Relaxed structures from a DFT study of hexafluoroacetylacetone (enol) adsorbed on bare monoclinic WO3(001)

They can include metastable forms and reference structures, such as a clean host or a free molecule. Learned potentials proposed many of the starting structures, and made any amorphous part.

A slab (C5F6H2O98W32), relaxed in r2SCAN+rVV10 with the first 64 atoms held:
143
Lattice="10.4162 0 0 -0.0416 10.4161 0 0 0 37" pbc="T T F"
O 4.424 1.112 5
O 9.318 1.441 5.007
O 9.612 6.32 5
O 4.089 6.649 5.007
W 4.149 1.048 6.661
W 9.277 1.123 6.662
O 8.126 4.812 6.746
O 2.88 4.854 6.699
W 4.048 6.331 6.662
W 9.336 6.256 6.661
O 2.897 10.02 6.746
O 8.067 10.062 6.699
O 2.665 2.281 6.782
O 5.561 5.127 6.781
O 7.852 7.489 6.782
O 0.332 10.335 6.781
O 7.856 2.3 7.171
O 0.109 2.528 7.24
O 5.28 2.561 7.194
O 0.368 5.108 7.168
O 2.628 7.508 7.171
O 5.297 7.737 7.24
O 0.051 7.769 7.194
O 5.555 10.316 7.168
W 1.564 3.659 7.407
W 6.673 3.763 7.408
W 6.751 8.867 7.407
W 1.444 8.971 7.408
O 9.296 0.739 8.964
O 3.805 1.02 8.976
O 4.067 5.947 8.964
O 8.992 6.228 8.976
O 1.916 3.687 9.095
O 6.723 4.072 9.104
O 7.103 8.895 9.095
O 1.494 9.28 9.104
W 4.215 0.994 10.665
W 9.344 1.102 10.664
O 0.459 2.131 10.727
O 5.624 2.179 10.667
O 8.207 2.538 10.728
O 0.05 4.708 10.725
W 9.402 6.202 10.665
W 4.115 6.31 10.664
O 5.646 7.339 10.727
O 0.395 7.387 10.667
O 2.978 7.746 10.728
O 5.237 9.916 10.725
O 3.039 2.491 11.233
O 5.211 4.751 11.222
O 2.626 5.152 11.223
O 8.226 7.699 11.233
O -0.018 9.959 11.222
O 7.813 10.36 11.223
W 1.601 3.622 11.293
W 6.707 3.693 11.293
O 7.883 5.107 11.284
W 6.788 8.83 11.293
W 1.478 8.902 11.293
O 2.654 10.315 11.284
O 4.554 1.029 12.857
O 9.432 1.367 12.868
O 9.741 6.237 12.857
O 4.203 6.575 12.868
O 6.735 3.251 12.977
O 1.206 3.586 12.988
O 1.498 8.462 12.977
O 6.397 8.796 12.99
W 4.149 0.973 14.548
O 3.071 4.715 14.545
W 4.23 6.135 14.55
W 9.46 0.934 14.561
O 2.724 2.128 14.622
O 8.321 4.673 14.609
O 5.74 5.088 14.611
W 9.344 6.187 14.551
O 7.915 7.337 14.625
O 3.086 9.871 14.587
O 8.254 9.935 14.571
O 0.507 10.3 14.641
O 7.968 2.099 15.12
O 5.292 2.486 15.126
O 0.498 5.131 15.097
O 2.732 7.293 15.101
O 0.062 7.701 15.132
O 5.675 10.329 15.112
O 0.137 2.452 15.187
W 6.804 3.518 15.17
W 1.549 3.623 15.176
O 5.319 7.653 15.178
W 1.582 8.722 15.178
W 6.732 8.824 15.179
O 3.826 0.873 16.716
O 4.208 5.769 16.724
O 9.448 0.59 16.78
O 9.069 6.095 16.757
O 1.965 3.637 16.867
O 6.843 3.917 16.865
O 7.144 8.792 16.868
O 1.665 9.087 16.877
W 4.216 0.908 18.396
W 4.26 6.102 18.417
W 9.404 6.134 18.449
W 9.498 0.926 18.48
O 5.657 2.062 18.53
O 0.525 2.085 18.571
O 8.298 2.376 18.558
O 5.687 7.241 18.639
O 0.431 7.283 18.602
O 5.346 9.887 18.632
O 3.096 7.547 18.654
O 0.154 4.695 18.759
O 3.144 2.341 19.014
O 0.165 9.912 19.03
W 6.846 3.51 19.116
O 5.342 4.688 19.06
O 2.814 5.039 19.108
O 8.03 4.978 19.128
O 8.305 7.537 19.076
O 7.984 10.232 19.062
W 1.68 3.546 19.161
W 1.639 8.73 19.168
W 6.84 8.766 19.163
O 2.839 10.194 19.152
O 9.496 1.551 20.806
O 6.841 3.117 20.765
O 1.431 3.404 20.83
O 1.615 8.402 20.824
O 6.525 8.726 20.823
H 9.474 3.401 20.96
F 9.329 9.355 21.449
O 9.337 4.113 21.626
C 9.371 1.26 22.009
C 9.345 10.201 22.467
C 9.216 3.55 22.793
C 9.236 2.211 23.052
F 0.038 9.985 23.19
F 8.286 9.955 23.25
F 7.951 5.329 23.643
C 9.035 4.589 23.889
F 10.096 5.4 23.931
H 9.126 1.869 24.069
F 8.893 4.015 25.087

A slab (C5F6H2O98W32), relaxed in r2SCAN+rVV10 with the first 64 atoms held:
143
Lattice="10.4162 0 0 -0.0416 10.4161 0 0 0 37" pbc="T T F"
O 4.424 1.112 5
O 9.318 1.441 5.007
O 9.612 6.32 5
O 4.089 6.649 5.007
W 4.149 1.048 6.661
W 9.277 1.123 6.662
O 8.126 4.812 6.746
O 2.88 4.854 6.699
W 4.048 6.331 6.662
W 9.336 6.256 6.661
O 2.897 10.02 6.746
O 8.067 10.062 6.699
O 2.665 2.281 6.782
O 5.561 5.127 6.781
O 7.852 7.489 6.782
O 0.332 10.335 6.781
O 7.856 2.3 7.171
O 0.109 2.528 7.24
O 5.28 2.561 7.194
O 0.368 5.108 7.168
O 2.628 7.508 7.171
O 5.297 7.737 7.24
O 0.051 7.769 7.194
O 5.555 10.316 7.168
W 1.564 3.659 7.407
W 6.673 3.763 7.408
W 6.751 8.867 7.407
W 1.444 8.971 7.408
O 9.296 0.739 8.964
O 3.805 1.02 8.976
O 4.067 5.947 8.964
O 8.992 6.228 8.976
O 1.916 3.687 9.095
O 6.723 4.072 9.104
O 7.103 8.895 9.095
O 1.494 9.28 9.104
W 4.215 0.994 10.665
W 9.344 1.102 10.664
O 0.459 2.131 10.727
O 5.624 2.179 10.667
O 8.207 2.538 10.728
O 0.05 4.708 10.725
W 9.402 6.202 10.665
W 4.115 6.31 10.664
O 5.646 7.339 10.727
O 0.395 7.387 10.667
O 2.978 7.746 10.728
O 5.237 9.916 10.725
O 3.039 2.491 11.233
O 5.211 4.751 11.222
O 2.626 5.152 11.223
O 8.226 7.699 11.233
O -0.018 9.959 11.222
O 7.813 10.36 11.223
W 1.601 3.622 11.293
W 6.707 3.693 11.293
O 7.883 5.107 11.284
W 6.788 8.83 11.293
W 1.478 8.902 11.293
O 2.654 10.315 11.284
O 4.554 1.029 12.857
O 9.432 1.367 12.868
O 9.741 6.237 12.857
O 4.203 6.575 12.868
O 6.736 3.252 12.977
O 1.199 3.588 12.988
O 1.499 8.464 12.977
O 6.387 8.799 12.988
W 4.144 0.982 14.547
O 3.064 4.713 14.535
W 4.226 6.129 14.548
W 9.335 6.197 14.549
W 9.453 0.928 14.561
O 2.718 2.131 14.606
O 8.318 4.676 14.612
O 5.738 5.086 14.611
O 7.907 7.342 14.604
O 3.084 9.875 14.594
O 8.245 9.935 14.556
O 0.502 10.297 14.649
O 7.967 2.098 15.118
O 5.291 2.488 15.123
O 0.489 5.129 15.107
O 2.732 7.288 15.097
O 0.061 7.701 15.128
O 5.666 10.331 15.119
O 0.136 2.449 15.191
W 6.806 3.519 15.174
W 1.538 3.626 15.168
O 5.316 7.648 15.182
W 1.586 8.72 15.178
W 6.721 8.827 15.173
O 3.812 0.908 16.719
O 4.199 5.744 16.719
O 9.034 6.133 16.742
O 9.418 0.573 16.777
O 1.976 3.631 16.858
O 6.847 3.913 16.869
O 7.151 8.794 16.857
O 1.679 9.071 16.878
W 4.211 0.917 18.398
W 4.277 6.069 18.414
W 9.394 6.144 18.43
W 9.515 0.891 18.483
O 0.514 2.082 18.498
O 5.629 2.083 18.558
O 8.287 2.364 18.572
O 0.146 4.696 18.649
O 0.419 7.282 18.616
O 5.671 7.251 18.591
O 5.334 9.897 18.593
O 3.094 7.526 18.685
O 3.104 2.338 19.041
O 0.171 9.891 18.989
W 1.654 3.543 19.102
W 6.89 3.496 19.13
O 5.351 4.692 19.058
O 2.797 5.024 19.094
O 8.039 4.987 19.143
O 8.286 7.543 19.068
W 6.828 8.766 19.142
O 7.966 10.233 19.063
W 1.668 8.708 19.172
O 2.836 10.193 19.155
O 9.579 1.44 20.757
O 6.847 3.125 20.782
O 1.284 3.427 20.769
O 1.615 8.409 20.832
O 6.474 8.719 20.794
H 10.168 3.655 21.343
F 9.309 9.246 21.384
O 9.459 4.151 21.834
C 9.276 1.159 21.926
C 9.242 10.1 22.396
C 8.896 3.442 22.765
C 8.907 2.088 22.933
F 7.357 5.179 23.111
F 8.155 9.816 23.124
F 10.321 9.919 23.176
H 8.487 1.694 23.845
C 8.174 4.348 23.759
F 9.068 5.082 24.436
F 7.458 3.647 24.641

A slab (C5F6H2O98W32), relaxed in r2SCAN+rVV10 with the first 64 atoms held:
143
Lattice="10.4162 0 0 -0.0416 10.4161 0 0 0 37" pbc="T T F"
O 4.424 1.112 5
O 9.318 1.441 5.007
O 9.612 6.32 5
O 4.089 6.649 5.007
W 4.149 1.048 6.661
W 9.277 1.123 6.662
O 8.126 4.812 6.746
O 2.88 4.854 6.699
W 4.048 6.331 6.662
W 9.336 6.256 6.661
O 2.897 10.02 6.746
O 8.067 10.062 6.699
O 2.665 2.281 6.782
O 5.561 5.127 6.781
O 7.852 7.489 6.782
O 0.332 10.335 6.781
O 7.856 2.3 7.171
O 0.109 2.528 7.24
O 5.28 2.561 7.194
O 0.368 5.108 7.168
O 2.628 7.508 7.171
O 5.297 7.737 7.24
O 0.051 7.769 7.194
O 5.555 10.316 7.168
W 1.564 3.659 7.407
W 6.673 3.763 7.408
W 6.751 8.867 7.407
W 1.444 8.971 7.408
O 9.296 0.739 8.964
O 3.805 1.02 8.976
O 4.067 5.947 8.964
O 8.992 6.228 8.976
O 1.916 3.687 9.095
O 6.723 4.072 9.104
O 7.103 8.895 9.095
O 1.494 9.28 9.104
W 4.215 0.994 10.665
W 9.344 1.102 10.664
O 0.459 2.131 10.727
O 5.624 2.179 10.667
O 8.207 2.538 10.728
O 0.05 4.708 10.725
W 9.402 6.202 10.665
W 4.115 6.31 10.664
O 5.646 7.339 10.727
O 0.395 7.387 10.667
O 2.978 7.746 10.728
O 5.237 9.916 10.725
O 3.039 2.491 11.233
O 5.211 4.751 11.222
O 2.626 5.152 11.223
O 8.226 7.699 11.233
O -0.018 9.959 11.222
O 7.813 10.36 11.223
W 1.601 3.622 11.293
W 6.707 3.693 11.293
O 7.883 5.107 11.284
W 6.788 8.83 11.293
W 1.478 8.902 11.293
O 2.654 10.315 11.284
O 4.554 1.029 12.857
O 9.432 1.367 12.868
O 9.741 6.237 12.857
O 4.203 6.575 12.868
O 6.743 3.248 12.976
O 1.201 3.594 12.988
O 1.518 8.456 12.975
O 6.381 8.803 12.985
W 9.471 0.913 14.547
W 9.33 6.208 14.548
O 8.244 9.93 14.545
W 4.15 0.998 14.552
O 2.722 2.138 14.605
O 3.059 4.726 14.566
O 8.319 4.675 14.609
O 5.741 5.08 14.608
W 4.243 6.128 14.552
O 7.904 7.349 14.589
O 3.094 9.885 14.621
O 0.515 10.286 14.599
O 7.974 2.084 15.129
O 5.299 2.493 15.121
O 0.473 5.124 15.127
O 2.747 7.293 15.131
O 0.069 7.699 15.114
O 5.667 10.338 15.126
O 0.132 2.436 15.178
W 6.83 3.51 15.174
W 1.53 3.627 15.174
O 5.321 7.649 15.182
W 1.6 8.718 15.176
W 6.722 8.838 15.177
O 9.474 0.491 16.716
O 8.985 6.179 16.723
O 3.83 0.953 16.766
O 4.265 5.736 16.755
O 1.946 3.59 16.863
O 6.877 3.903 16.87
O 7.149 8.813 16.862
O 1.64 9.102 16.871
W 9.514 0.817 18.411
W 9.36 6.207 18.407
W 4.182 0.993 18.455
W 4.296 6.045 18.453
O 0.463 2.048 18.635
O 5.646 2.109 18.566
O 8.326 2.318 18.571
O 0.135 4.726 18.606
O 0.417 7.296 18.566
O 5.678 7.27 18.637
O 3.091 7.522 18.615
O 5.343 9.933 18.652
O 3.061 2.347 19.068
W 6.946 3.481 19.123
W 1.565 3.595 19.134
O 5.396 4.681 19.087
O 2.802 5.008 19.056
O 8.068 4.986 19.126
O 8.277 7.568 19.062
O 0.154 9.888 19.054
O 2.831 10.173 19.139
O 7.998 10.243 19.101
W 1.699 8.685 19.154
W 6.767 8.801 19.172
O 6.968 3.115 20.777
O 1.264 3.569 20.798
O 1.646 8.338 20.805
O 6.485 8.734 20.835
F 4.1 6.588 21.022
F 4.736 1.034 21.05
H 5.292 3.405 21.861
F 5.876 5.755 21.959
F 3.131 0.081 22.173
C 4.594 6.021 22.179
C 4.069 1.002 22.261
C 4.305 3.528 22.278
C 3.802 4.769 22.514
C 3.493 2.397 22.6
O 2.621 5.027 23.013
O 2.395 2.448 23.147
F 4.486 6.941 23.121
F 4.972 0.634 23.167
H 2.188 4.138 23.164

A slab (C5F6H2O98W32), relaxed in r2SCAN+rVV10 with the first 64 atoms held:
143
Lattice="10.4162 0 0 -0.0416 10.4161 0 0 0 37" pbc="T T F"
O 4.424 1.112 5
O 9.318 1.441 5.007
O 9.612 6.32 5
O 4.089 6.649 5.007
W 4.149 1.048 6.661
W 9.277 1.123 6.662
O 8.126 4.812 6.746
O 2.88 4.854 6.699
W 4.048 6.331 6.662
W 9.336 6.256 6.661
O 2.897 10.02 6.746
O 8.067 10.062 6.699
O 2.665 2.281 6.782
O 5.561 5.127 6.781
O 7.852 7.489 6.782
O 0.332 10.335 6.781
O 7.856 2.3 7.171
O 0.109 2.528 7.24
O 5.28 2.561 7.194
O 0.368 5.108 7.168
O 2.628 7.508 7.171
O 5.297 7.737 7.24
O 0.051 7.769 7.194
O 5.555 10.316 7.168
W 1.564 3.659 7.407
W 6.673 3.763 7.408
W 6.751 8.867 7.407
W 1.444 8.971 7.408
O 9.296 0.739 8.964
O 3.805 1.02 8.976
O 4.067 5.947 8.964
O 8.992 6.228 8.976
O 1.916 3.687 9.095
O 6.723 4.072 9.104
O 7.103 8.895 9.095
O 1.494 9.28 9.104
W 4.215 0.994 10.665
W 9.344 1.102 10.664
O 0.459 2.131 10.727
O 5.624 2.179 10.667
O 8.207 2.538 10.728
O 0.05 4.708 10.725
W 9.402 6.202 10.665
W 4.115 6.31 10.664
O 5.646 7.339 10.727
O 0.395 7.387 10.667
O 2.978 7.746 10.728
O 5.237 9.916 10.725
O 3.039 2.491 11.233
O 5.211 4.751 11.222
O 2.626 5.152 11.223
O 8.226 7.699 11.233
O -0.018 9.959 11.222
O 7.813 10.36 11.223
W 1.601 3.622 11.293
W 6.707 3.693 11.293
O 7.883 5.107 11.284
W 6.788 8.83 11.293
W 1.478 8.902 11.293
O 2.654 10.315 11.284
O 4.554 1.029 12.857
O 9.432 1.367 12.868
O 9.741 6.237 12.857
O 4.203 6.575 12.868
O 6.736 3.252 12.977
O 1.199 3.588 12.988
O 1.499 8.463 12.977
O 6.387 8.799 12.988
W 4.143 0.982 14.547
O 3.064 4.713 14.535
W 4.227 6.129 14.548
W 9.335 6.197 14.549
W 9.454 0.928 14.561
O 2.719 2.131 14.606
O 8.318 4.675 14.612
O 5.738 5.086 14.611
O 7.907 7.342 14.604
O 3.084 9.875 14.593
O 8.245 9.935 14.556
O 0.502 10.297 14.649
O 7.967 2.098 15.118
O 5.291 2.488 15.123
O 0.489 5.129 15.107
O 2.732 7.288 15.097
O 0.061 7.701 15.129
O 5.666 10.33 15.119
O 0.136 2.449 15.191
W 6.806 3.519 15.173
W 1.538 3.626 15.168
O 5.316 7.648 15.182
W 1.586 8.72 15.178
W 6.721 8.827 15.173
O 3.812 0.908 16.719
O 4.2 5.744 16.719
O 9.034 6.132 16.742
O 9.418 0.573 16.778
O 1.976 3.632 16.858
O 6.847 3.913 16.869
O 7.151 8.794 16.857
O 1.679 9.071 16.878
W 4.209 0.919 18.398
W 4.278 6.07 18.413
W 9.392 6.145 18.43
W 9.516 0.892 18.483
O 0.515 2.081 18.498
O 5.63 2.082 18.557
O 8.288 2.362 18.571
O 0.42 7.281 18.616
O 5.673 7.25 18.59
O 5.334 9.897 18.594
O 0.147 4.696 18.651
O 3.094 7.525 18.684
O 3.104 2.337 19.039
O 0.171 9.89 18.989
W 1.653 3.546 19.102
W 6.89 3.495 19.13
O 5.352 4.692 19.058
O 2.799 5.023 19.096
O 8.04 4.985 19.143
O 8.286 7.542 19.067
W 6.827 8.768 19.142
O 7.967 10.232 19.065
W 1.668 8.707 19.172
O 2.837 10.191 19.155
O 9.579 1.439 20.757
O 6.847 3.123 20.781
O 1.284 3.426 20.77
O 1.615 8.407 20.832
O 6.474 8.718 20.794
H 10.168 3.651 21.343
F 9.31 9.245 21.382
O 9.459 4.149 21.833
C 9.274 1.158 21.925
C 9.236 10.098 22.395
C 8.894 3.441 22.764
C 8.904 2.086 22.931
F 7.358 5.182 23.105
F 8.144 9.815 23.114
F 10.309 9.916 23.183
H 8.481 1.693 23.843
C 8.17 4.347 23.755
F 9.064 5.079 24.436
F 7.449 3.648 24.634
